Relaxed structures: Fm-3m CaF2(111) on Fm-3m Tl2PtCl6(111)

3 cells of CaF2(111) on 1 of Tl2PtCl6(111), with [11-2] along [10-1]; the film is strained by +3.2% and +3.2% in the plane and −3.0% along its normal. The learned potential PET-MAD placed the film on the substrate, for up to three pairs of terminations. DFT then relaxed up to 6 Å on each side of the interface, with the rest of the substrate held and the rest of the film rigid, and the same atoms of each slab alone.

The interface (18 Ca, 24 Cl, 36 F, 4 Pt and 8 Tl atoms), relaxed in r2SCAN+rVV10:
90
Lattice="6.8572 0 0 -3.4286 5.9385 0 0 0 51.84" pbc="T T F"
Cl 1.657 0.954 6.612
Cl 5.207 0.952 6.612
Cl 3.431 4.026 6.616
Tl 0.015 3.957 6.713
Pt -3.427 5.936 7.948
Cl -0.006 1.898 9.311
Cl -1.787 4.986 9.316
Cl 1.783 4.987 9.308
Tl 3.428 1.979 9.367
Tl 0 0 12.191
Cl 3.429 0.079 12.247
Cl 1.783 2.93 12.247
Cl 5.074 2.93 12.247
Pt 3.429 1.98 13.59
Cl 1.783 1.029 14.934
Cl 5.074 1.029 14.934
Cl 3.429 3.88 14.934
Tl 0 3.959 14.99
Tl 3.429 1.98 17.789
Cl 0 2.059 17.846
Cl -1.646 4.909 17.846
Cl 1.646 4.909 17.846
Pt 0 3.959 19.189
Cl -1.646 3.009 20.533
Cl 1.646 3.009 20.533
Cl 0 5.859 20.533
Tl 0 0 20.589
Cl 1.604 0.907 23.447
Cl 5.224 0.864 23.445
Tl 0.003 3.912 23.41
Cl 3.458 4.024 23.428
Pt 3.425 5.881 24.837
Tl 3.43 1.924 25.89
Cl -0.028 1.842 26.186
Cl -1.752 4.938 26.151
Cl 1.781 4.889 26.156
F 3.428 1.841 28.43
F 0.001 3.826 28.567
F 3.43 5.797 28.765
Ca 5.765 1.833 29.274
Ca 2.264 3.868 29.281
Ca -1.173 5.761 29.272
F 1.206 1.875 30.004
F 4.569 3.743 30.005
F 1.083 5.838 30.006
F 5.743 1.824 31.562
F 2.281 3.844 31.563
F -1.166 5.776 31.559
Ca 1.147 1.833 32.297
Ca 4.57 3.809 32.297
Ca 1.14 5.798 32.297
F 3.429 1.833 33.017
F 0 3.813 33.027
F 3.43 5.792 33.035
F 1.144 1.829 34.606
F 4.572 3.809 34.606
F 1.144 5.788 34.606
Ca 3.429 1.83 35.335
Ca 0 3.809 35.335
Ca 3.429 5.789 35.335
F 5.714 1.828 36.064
F 2.286 3.808 36.064
F -1.143 5.787 36.064
F 3.429 1.829 37.646
F 0.001 3.809 37.646
F 3.429 5.788 37.646
Ca 5.715 1.83 38.375
Ca 2.286 3.809 38.375
Ca -1.143 5.789 38.375
F 1.143 1.828 39.104
F 4.571 3.808 39.104
F 1.143 5.787 39.104
F 5.716 1.827 40.688
F 2.287 3.806 40.688
F -1.141 5.786 40.688
Ca 1.14 1.828 41.42
Ca 4.569 3.807 41.42
Ca 1.14 5.787 41.42
F 3.43 1.826 42.156
F 0.001 3.805 42.156
F 3.43 5.785 42.156
F 1.148 1.825 43.708
F 4.577 3.805 43.708
F 1.148 5.784 43.708
Ca 3.431 1.823 44.451
Ca 0.002 3.803 44.451
Ca 3.431 5.782 44.451
F 5.719 1.825 45.203
F 2.291 3.804 45.203
F -1.138 5.784 45.203

The strained slab of Fm-3m CaF2(111) alone (18 Ca and 36 F atoms), relaxed in r2SCAN+rVV10:
54
Lattice="6.8572 0 0 -3.4286 5.9385 0 0 0 30.24" pbc="T T F"
F 3.436 1.808 6.775
F 0.005 3.789 6.772
F 3.436 5.768 6.777
Ca 5.718 1.809 7.525
Ca 2.29 3.786 7.525
Ca -1.136 5.766 7.524
F 1.148 1.811 8.268
F 4.578 3.783 8.27
F 1.145 5.763 8.269
F 5.72 1.804 9.82
F 2.29 3.788 9.821
F -1.142 5.767 9.819
Ca 1.143 1.805 10.555
Ca 4.572 3.785 10.556
Ca 1.144 5.764 10.556
F 3.431 1.805 11.287
F 0.002 3.786 11.287
F 3.431 5.764 11.289
F 1.144 1.806 12.871
F 4.573 3.785 12.871
F 1.144 5.765 12.871
Ca 3.43 1.806 13.6
Ca 0.001 3.785 13.6
Ca 3.429 5.765 13.6
F 5.715 1.804 14.329
F 2.286 3.784 14.329
F -1.142 5.763 14.329
F 3.43 1.806 15.911
F 0.001 3.785 15.911
F 3.43 5.765 15.911
Ca 5.715 1.806 16.64
Ca 2.287 3.785 16.64
Ca -1.142 5.765 16.64
F 1.143 1.804 17.369
F 4.572 3.784 17.369
F 1.143 5.763 17.369
F 5.716 1.803 18.953
F 2.288 3.783 18.953
F -1.141 5.762 18.953
Ca 1.141 1.804 19.685
Ca 4.569 3.784 19.685
Ca 1.141 5.763 19.685
F 3.43 1.802 20.421
F 0.002 3.781 20.421
F 3.43 5.761 20.421
F 1.149 1.802 21.973
F 4.578 3.781 21.973
F 1.149 5.761 21.973
Ca 3.431 1.8 22.716
Ca 0.003 3.779 22.716
Ca 3.431 5.759 22.716
F 5.72 1.801 23.468
F 2.291 3.781 23.468
F -1.138 5.76 23.468
